Relaxed structures from a DFT study of Al(NMe2)3 adsorbed on Ir(111), with a quarter layer of O in fcc hollows (2×2)

They can include metastable forms and reference structures, such as a clean host or a free molecule. Learned potentials proposed many of the starting structures, and made any amorphous part.

A slab (AlC6H18Ir64N3O4), relaxed in r2SCAN+rVV10 with the first 32 atoms held:
96
Lattice="10.8437 0 0 -5.4218 9.3909 0 0 0 32" pbc="T T F"
Ir 0 1.565 5
Ir 2.711 1.565 5
Ir 5.422 1.565 5
Ir 8.133 1.565 5
Ir -1.355 3.913 5
Ir 1.355 3.913 5
Ir 4.066 3.913 5
Ir 6.777 3.913 5
Ir -2.711 6.261 5
Ir 0 6.261 5
Ir 2.711 6.261 5
Ir 5.422 6.261 5
Ir -4.066 8.608 5
Ir -1.355 8.608 5
Ir 1.355 8.608 5
Ir 4.066 8.608 5
Ir 1.355 0.783 7.213
Ir 4.066 0.783 7.213
Ir 6.777 0.783 7.213
Ir 9.488 0.783 7.213
Ir 0 3.13 7.213
Ir 2.711 3.13 7.213
Ir 5.422 3.13 7.213
Ir 8.133 3.13 7.213
Ir -1.355 5.478 7.213
Ir 1.355 5.478 7.213
Ir 4.066 5.478 7.213
Ir 6.777 5.478 7.213
Ir -2.711 7.826 7.213
Ir 0 7.826 7.213
Ir 2.711 7.826 7.213
Ir 5.422 7.826 7.213
Ir 4.074 2.35 9.396
Ir 6.782 2.345 9.411
Ir -1.354 2.352 9.396
Ir 1.361 2.351 9.417
Ir -2.706 4.688 9.389
Ir -0.005 4.689 9.385
Ir 2.72 4.69 9.379
Ir 5.422 4.689 9.397
Ir -4.059 7.045 9.378
Ir -1.344 7.037 9.417
Ir 4.066 7.038 9.417
Ir 1.36 7.05 9.385
Ir -5.416 9.386 9.374
Ir -2.711 9.387 9.378
Ir 0.009 9.389 9.39
Ir 2.708 9.389 9.394
Ir 0.046 1.57 11.626
Ir 2.67 1.57 11.634
Ir 5.473 1.59 11.634
Ir 8.087 1.594 11.634
Ir 1.357 3.838 11.579
Ir -1.344 3.919 11.607
Ir 4.056 3.914 11.603
Ir 6.777 3.856 11.634
Ir -2.678 6.297 11.632
Ir -0.056 6.293 11.575
Ir 2.775 6.297 11.579
Ir 5.394 6.292 11.629
Ir -4.064 8.607 11.559
Ir -1.366 8.561 11.627
Ir 1.364 8.596 11.606
Ir 4.089 8.568 11.631
O 4.074 0.777 12.881
O 9.489 0.788 12.883
O 1.36 5.476 12.928
O 6.777 5.474 12.88
H 3.91 3.874 13.424
H -1.313 4.068 13.425
H 1.47 8.493 13.426
H -0.211 3.018 14.408
H 4.275 5.348 14.411
H 0.01 8.064 14.408
C -0.911 3.836 14.569
C 3.914 4.333 14.569
C 1.068 8.262 14.569
H 2.192 2.214 14.739
Al 1.358 5.478 14.715
H -1.89 6.385 14.74
H 3.764 7.841 14.746
H -1.853 3.489 15.008
H 4.683 3.688 15.005
H 1.237 9.251 15.008
N 2.664 4.24 15.158
N -0.368 4.966 15.155
N 1.775 7.228 15.158
C 2.324 2.894 15.595
C -1.365 5.931 15.595
C 3.109 7.609 15.599
H 3.119 2.48 16.225
H 1.399 2.909 16.172
H -2.118 5.448 16.226
H -0.89 6.725 16.171
H 3.56 6.8 16.174
H 3.064 8.501 16.234

A slab (AlC6H18Ir64N3O4), relaxed in r2SCAN+rVV10 with the first 32 atoms held:
96
Lattice="10.8437 0 0 -5.4218 9.3909 0 0 0 32" pbc="T T F"
Ir 0 1.565 5
Ir 2.711 1.565 5
Ir 5.422 1.565 5
Ir 8.133 1.565 5
Ir -1.355 3.913 5
Ir 1.355 3.913 5
Ir 4.066 3.913 5
Ir 6.777 3.913 5
Ir -2.711 6.261 5
Ir 0 6.261 5
Ir 2.711 6.261 5
Ir 5.422 6.261 5
Ir -4.066 8.608 5
Ir -1.355 8.608 5
Ir 1.355 8.608 5
Ir 4.066 8.608 5
Ir 1.355 0.783 7.213
Ir 4.066 0.783 7.213
Ir 6.777 0.783 7.213
Ir 9.488 0.783 7.213
Ir 0 3.13 7.213
Ir 2.711 3.13 7.213
Ir 5.422 3.13 7.213
Ir 8.133 3.13 7.213
Ir -1.355 5.478 7.213
Ir 1.355 5.478 7.213
Ir 4.066 5.478 7.213
Ir 6.777 5.478 7.213
Ir -2.711 7.826 7.213
Ir 0 7.826 7.213
Ir 2.711 7.826 7.213
Ir 5.422 7.826 7.213
Ir -1.351 2.345 9.371
Ir 1.364 2.338 9.379
Ir 4.076 2.345 9.375
Ir 6.781 2.338 9.398
Ir -2.703 4.691 9.37
Ir -0.001 4.708 9.394
Ir 2.714 4.725 9.402
Ir 5.418 4.691 9.377
Ir -1.342 7.045 9.433
Ir 4.049 7.042 9.432
Ir 6.777 7.042 9.367
Ir -2.7 9.381 9.371
Ir 0.021 9.37 9.413
Ir 2.698 9.378 9.411
Ir 5.422 9.377 9.362
Ir 1.356 7.053 9.504
Ir -1.345 3.9 11.535
Ir 1.359 3.866 11.518
Ir 4.053 3.904 11.543
Ir 0.076 1.584 11.589
Ir 2.652 1.589 11.605
Ir 5.474 1.593 11.631
Ir 8.069 1.607 11.624
Ir 6.769 3.866 11.63
Ir 2.741 6.231 11.622
Ir -2.72 6.272 11.579
Ir 5.416 6.275 11.603
Ir -4.059 8.603 11.55
Ir -1.376 8.575 11.609
Ir 4.109 8.59 11.593
Ir -0.058 6.221 11.69
Ir 1.386 8.602 11.806
O 4.029 0.827 12.847
O 9.537 0.864 12.816
O 6.76 5.452 12.893
O 2.773 5.957 13.547
H -1.065 4.013 13.837
N -0.197 5.966 13.847
H 0.718 4.045 13.996
N 1.523 8.558 14.027
H -1.516 7.608 14.152
H 3.643 8.326 14.224
C -0.205 4.558 14.284
H -2.281 6.023 14.269
Al 1.474 6.687 14.427
H -0.466 9.209 14.437
H 6.176 1.085 14.492
C -1.372 6.587 14.496
H 8.453 0.564 14.602
C 5.976 0.034 14.724
C 2.826 8.89 14.673
H -0.309 4.51 15.374
H -1.23 6.577 15.583
H 2.758 8.616 15.732
H 3.344 5.115 15.765
H 0.666 9.29 15.806
N 1.676 6.314 16.194
C 2.793 5.499 16.625
H 0.113 7.466 17.009
H 2.455 4.643 17.231
H 3.496 6.072 17.252
C 0.952 6.842 17.321
H 0.548 6.04 17.96
H 1.596 7.46 17.971

A slab (AlC6H18Ir64N3O4), relaxed in r2SCAN+rVV10 with the first 32 atoms held:
96
Lattice="10.8437 0 0 -5.4218 9.3909 0 0 0 32" pbc="T T F"
Ir 0 1.565 5
Ir 2.711 1.565 5
Ir 5.422 1.565 5
Ir 8.133 1.565 5
Ir -1.355 3.913 5
Ir 1.355 3.913 5
Ir 4.066 3.913 5
Ir 6.777 3.913 5
Ir -2.711 6.261 5
Ir 0 6.261 5
Ir 2.711 6.261 5
Ir 5.422 6.261 5
Ir -4.066 8.608 5
Ir -1.355 8.608 5
Ir 1.355 8.608 5
Ir 4.066 8.608 5
Ir 1.355 0.783 7.213
Ir 4.066 0.783 7.213
Ir 6.777 0.783 7.213
Ir 9.488 0.783 7.213
Ir 0 3.13 7.213
Ir 2.711 3.13 7.213
Ir 5.422 3.13 7.213
Ir 8.133 3.13 7.213
Ir -1.355 5.478 7.213
Ir 1.355 5.478 7.213
Ir 4.066 5.478 7.213
Ir 6.777 5.478 7.213
Ir -2.711 7.826 7.213
Ir 0 7.826 7.213
Ir 2.711 7.826 7.213
Ir 5.422 7.826 7.213
Ir 4.07 2.351 9.344
Ir 2.722 0 9.388
Ir -1.351 2.34 9.37
Ir 1.356 2.339 9.391
Ir 6.786 2.345 9.41
Ir 0.006 4.7 9.382
Ir 2.715 4.72 9.424
Ir 5.41 4.692 9.391
Ir 8.132 4.689 9.363
Ir -1.346 7.031 9.418
Ir 4.048 7.044 9.439
Ir 6.773 7.042 9.37
Ir 0.021 9.38 9.424
Ir 2.699 9.379 9.408
Ir 5.421 9.377 9.361
Ir 1.353 7.046 9.502
Ir -1.345 3.9 11.533
Ir 1.325 3.88 11.522
Ir -1.382 8.565 11.546
Ir 2.699 1.539 11.627
Ir 0.049 1.572 11.593
Ir 5.431 1.597 11.587
Ir 8.106 1.589 11.613
Ir 4.048 3.892 11.593
Ir 6.816 3.899 11.617
Ir -2.723 6.262 11.588
Ir 2.742 6.259 11.635
Ir 5.423 6.271 11.6
Ir -4.031 8.628 11.55
Ir 4.104 8.602 11.603
Ir -0.046 6.199 11.712
Ir 1.308 8.638 11.739
O 9.549 0.818 12.871
O 4.04 2.339 12.924
O 6.767 5.472 12.914
O 2.824 6.228 13.571
H -0.964 8.91 13.848
H 1.211 4.166 13.87
N -0.073 5.88 13.873
N 1.161 8.706 13.927
H -0.541 3.799 13.98
H 5.327 0.978 14.331
C 0.249 4.497 14.291
H -2.102 5.435 14.31
H -1.737 7.157 14.264
H 7.663 1.098 14.362
Al 1.469 6.882 14.418
C -0.105 9.281 14.419
H 3.195 8.993 14.485
C -1.348 6.188 14.556
C 7.641 0.048 14.665
H 0.342 4.46 15.384
H -0.25 9.022 15.475
H -1.189 6.166 15.641
H 2 9.384 15.736
H 3.629 5.83 15.822
N 1.753 6.692 16.2
C 3.024 6.171 16.663
H -0.021 7.523 16.972
H 3.599 6.936 17.211
C 0.947 7.144 17.303
H 2.883 5.326 17.355
H 1.439 7.953 17.872
H 0.752 6.335 18.025

A slab (AlC6H18Ir64N3O4), relaxed in rev-vdW-DF2 with the first 32 atoms held:
96
Lattice="10.9141 0 0 -5.4571 9.4519 0 0 0 32.208" pbc="T T F"
Ir 0 1.575 5.032
Ir 2.729 1.575 5.032
Ir 5.457 1.575 5.032
Ir 8.186 1.575 5.032
Ir -1.364 3.938 5.032
Ir 1.364 3.938 5.032
Ir 4.092 3.938 5.032
Ir 6.821 3.938 5.032
Ir -2.729 6.302 5.032
Ir 0 6.302 5.032
Ir 2.729 6.302 5.032
Ir 5.457 6.302 5.032
Ir -4.092 8.664 5.032
Ir -1.364 8.664 5.032
Ir 1.364 8.664 5.032
Ir 4.092 8.664 5.032
Ir 1.364 0.788 7.26
Ir 4.092 0.788 7.26
Ir 6.821 0.788 7.26
Ir 9.55 0.788 7.26
Ir 0 3.15 7.26
Ir 2.729 3.15 7.26
Ir 5.457 3.15 7.26
Ir 8.186 3.15 7.26
Ir -1.364 5.514 7.26
Ir 1.364 5.514 7.26
Ir 4.092 5.514 7.26
Ir 6.821 5.514 7.26
Ir -2.729 7.877 7.26
Ir 0 7.877 7.26
Ir 2.729 7.877 7.26
Ir 5.457 7.877 7.26
Ir -0.006 4.72 9.446
Ir 2.737 4.721 9.44
Ir -4.087 7.09 9.44
Ir 1.368 7.096 9.445
Ir -5.453 9.448 9.436
Ir -2.728 9.449 9.44
Ir 5.464 -0.001 9.451
Ir -1.363 2.366 9.456
Ir 1.37 2.366 9.485
Ir 4.099 2.365 9.457
Ir 6.826 2.361 9.477
Ir -2.725 4.719 9.45
Ir 5.457 4.72 9.457
Ir -1.354 7.083 9.485
Ir 4.093 7.084 9.485
Ir 2.725 9.451 9.455
Ir -0.05 6.329 11.647
Ir -4.092 8.664 11.634
Ir 0.043 1.579 11.698
Ir 2.691 1.579 11.708
Ir 5.504 1.599 11.707
Ir 8.142 1.602 11.707
Ir -1.354 3.944 11.677
Ir 1.365 3.872 11.651
Ir 4.083 3.94 11.674
Ir 6.821 3.886 11.707
Ir -2.7 6.335 11.704
Ir 2.785 6.335 11.65
Ir 5.433 6.332 11.702
Ir -1.377 8.621 11.699
Ir 4.113 8.627 11.704
Ir 1.371 8.653 11.677
O 4.102 0.783 12.973
O 9.55 0.794 12.974
O 1.369 5.511 13.029
O 6.82 5.508 12.973
H 3.951 3.945 13.533
H -1.293 4.057 13.534
H 1.432 8.54 13.535
H -0.174 3.021 14.523
H 4.294 5.426 14.528
H -0.025 8.09 14.524
C -0.893 3.834 14.683
C 3.947 4.397 14.684
C 1.038 8.306 14.684
Al 1.365 5.513 14.833
H 2.262 2.231 14.89
H -1.93 6.375 14.897
H 3.756 7.94 14.905
H -1.832 3.467 15.133
H 4.734 3.765 15.132
H 1.188 9.303 15.134
N 2.695 4.284 15.278
N -0.364 4.976 15.275
N 1.763 7.278 15.279
C 2.379 2.935 15.74
C -1.374 5.921 15.743
C 3.085 7.681 15.749
H 1.448 2.94 16.322
H -0.903 6.725 16.325
H 3.547 6.87 16.328
H 3.189 2.546 16.381
H -2.112 5.411 16.388
H 3.01 8.572 16.398

A slab (AlC6H18Ir64N3O4), relaxed in vdW-DF2 with the first 32 atoms held:
96
Lattice="11.2731 0 0 -5.6365 9.7628 0 0 0 33.2672" pbc="T T F"
Ir 0 1.627 5.198
Ir 2.818 1.627 5.198
Ir 5.637 1.627 5.198
Ir 8.455 1.627 5.198
Ir -1.409 4.068 5.198
Ir 1.409 4.068 5.198
Ir 4.227 4.068 5.198
Ir 7.045 4.068 5.198
Ir -2.818 6.509 5.198
Ir 0 6.509 5.198
Ir 2.818 6.509 5.198
Ir 5.637 6.509 5.198
Ir -4.227 8.949 5.198
Ir -1.409 8.949 5.198
Ir 1.409 8.949 5.198
Ir 4.227 8.949 5.198
Ir 1.409 0.814 7.499
Ir 4.227 0.814 7.499
Ir 7.045 0.814 7.499
Ir 9.864 0.814 7.499
Ir 0 3.254 7.499
Ir 2.818 3.254 7.499
Ir 5.637 3.254 7.499
Ir 8.455 3.254 7.499
Ir -1.409 5.695 7.499
Ir 1.409 5.695 7.499
Ir 4.227 5.695 7.499
Ir 7.045 5.695 7.499
Ir -2.818 8.136 7.499
Ir 0 8.136 7.499
Ir 2.818 8.136 7.499
Ir 5.637 8.136 7.499
Ir -2.813 4.875 9.749
Ir -0.007 4.877 9.747
Ir 2.829 4.874 9.74
Ir -4.223 7.324 9.74
Ir 1.411 7.329 9.747
Ir -5.63 9.758 9.736
Ir -2.819 9.761 9.74
Ir 8.452 0 9.756
Ir -1.409 2.442 9.757
Ir 1.411 2.448 9.784
Ir 4.233 2.442 9.757
Ir 7.047 2.44 9.775
Ir 5.638 4.877 9.758
Ir -1.399 7.316 9.781
Ir 4.222 7.318 9.784
Ir 0.008 9.761 9.75
Ir -1.399 4.074 12.044
Ir 4.219 4.069 12.04
Ir -0.089 6.557 12.049
Ir -4.225 8.948 12.004
Ir 1.416 8.938 12.044
Ir 0.084 1.66 12.107
Ir 2.728 1.664 12.119
Ir 5.724 1.675 12.116
Ir 8.363 1.682 12.116
Ir 1.412 3.968 12.052
Ir 7.044 3.967 12.116
Ir -2.745 6.565 12.115
Ir 2.903 6.56 12.052
Ir 5.558 6.567 12.11
Ir -1.419 8.856 12.107
Ir 4.244 8.861 12.116
O 4.226 0.808 13.284
O 9.864 0.819 13.287
O 7.041 5.699 13.284
O 1.41 5.694 13.41
H 4.076 4.113 14.079
H -1.297 4.175 14.076
H 1.446 8.797 14.078
H -0.194 3.176 15.063
H 4.392 5.565 15.067
H 0.029 8.342 15.064
C -0.901 3.998 15.175
C 4.033 4.543 15.177
C 1.094 8.543 15.176
Al 1.409 5.694 15.256
H 2.339 2.372 15.434
H -1.936 6.549 15.433
H 3.822 8.162 15.44
H -1.8 3.656 15.701
H 4.777 3.934 15.704
N 2.729 4.458 15.737
N -0.324 5.169 15.734
N 1.819 7.457 15.736
H 1.248 9.492 15.702
C 2.405 3.112 16.247
C -1.328 6.122 16.246
C 3.145 7.849 16.25
H 1.454 3.131 16.778
H -0.835 6.936 16.776
H 3.603 7.015 16.782
H 3.181 2.769 16.941
H -2.011 5.62 16.94
H 3.052 8.691 16.945
